Relaxed crystal structures

LaAuSn (P63/mmc), relaxed in r2SCAN:
{"group": "P6_3/mmc", "cell": {"a": 4.716, "c": 8.383}, "sites": [["La", "2a", 0, 0, 0], ["Au", "2c", "1/3", "2/3", 0.25], ["Sn", "2d", "1/3", "2/3", 0.75]]}

LaPtSn (P63mc), relaxed in r2SCAN:
{"group": "P6_3mc", "cell": {"a": 4.678, "c": 7.957}, "sites": [["La", "2a", 0, 0, 0], ["Pt", "2b", "1/3", "2/3", 0.2152], ["Sn", "2b", "1/3", "2/3", 0.7617]]}

LaPtSn (F-43m), relaxed in r2SCAN:
{"group": "F-43m", "cell": {"a": 6.865}, "sites": [["La", "4a", 0, 0, 0], ["Pt", "4c", 0.25, 0.25, 0.25], ["Sn", "4b", 0.5, 0.5, 0.5]]}
